Relaxed point defects in CaFeO2 (P-421m)

Each is one defect in a periodic cell, named by the atoms that it adds and removes. Nearby atoms may have rearranged, and its site needn't be the most stable one. Unless it was free, the lattice is the bulk crystal's, which may come from another functional.

One interstitial Fe atom (Ca16Fe17O32, net moment 2 μB), relaxed in r2SCAN+U with the lattice free:
65
Lattice="-5.5487 -5.4973 6.7209 -5.5154 -5.5741 -6.7564 5.5585 -5.5408 6.6961" pbc="T T T"
O -4.217 -7.085 -3.671
O -3.994 -4.289 -3.021
Ca -5.547 -8.314 -1.981
Ca -2.785 -5.569 -1.44
O -6.78 -9.551 -0.364
O -1.214 -9.603 -0.413
O -4.294 -7.072 -0.382
O -1.204 -4.125 -0.363
Fe -2.74 -8.319 -0.085
Fe -8.31 -8.317 -0.009
Fe -5.526 -5.535 -0.028
Fe -2.761 -2.839 -0.006
O -4.037 -9.806 0.193
O -4 -4.321 0.336
O -9.532 -9.85 0.365
O -1.516 -6.838 0.374
Ca 0 -8.367 1.385
Ca -5.557 -8.272 1.388
Ca 0.365 -3.141 1.552
Fe -1.363 -12.477 1.68
Ca -8.272 -11.099 1.913
Ca -2.735 -5.538 1.926
Ca -3.063 -10.752 1.993
O -6.794 -9.522 2.983
O 1.243 -7.086 2.962
O -4.304 -7.036 2.97
O -4.316 -12.544 3.06
O -1.27 -9.49 3.057
O -1.24 -4.045 3.098
Fe 0.075 -11.021 3.303
Fe -8.24 -13.833 3.355
Fe 0.007 -5.582 3.378
Fe -5.583 -11.036 3.454
Fe -2.789 -8.235 3.459
O 1.526 -4.284 3.545
O -1.429 -12.28 3.583
O -4.04 -4.286 3.72
O -7.057 -12.303 3.76
O -4.064 -9.758 3.796
O -1.528 -6.758 3.775
Ca -5.487 -13.871 4.721
Ca 0.04 -8.313 4.753
Ca -5.618 -8.215 4.852
Ca -2.727 -11.108 5.24
Ca 2.777 -5.542 5.233
Ca -2.746 -5.463 5.286
O -4.287 -12.652 6.325
O -1.181 -9.533 6.34
O -4.211 -7.056 6.349
O 1.261 -7.051 6.324
Fe -5.524 -11.128 6.626
Fe -2.699 -8.29 6.629
O 4.133 -6.895 6.589
Fe -5.477 -5.506 6.689
Fe -0.007 -5.529 6.673
O -3.904 -9.917 6.945
O -1.508 -12.32 6.976
O -1.49 -6.76 7.112
Ca 0.055 -8.271 8.119
Ca -2.719 -11.072 8.598
O -1.222 -9.498 9.697
Fe 2.717 -8.307 9.888
Fe -2.753 -13.817 10.009
Fe 0.02 -11.053 10.024
O -1.529 -12.274 10.308
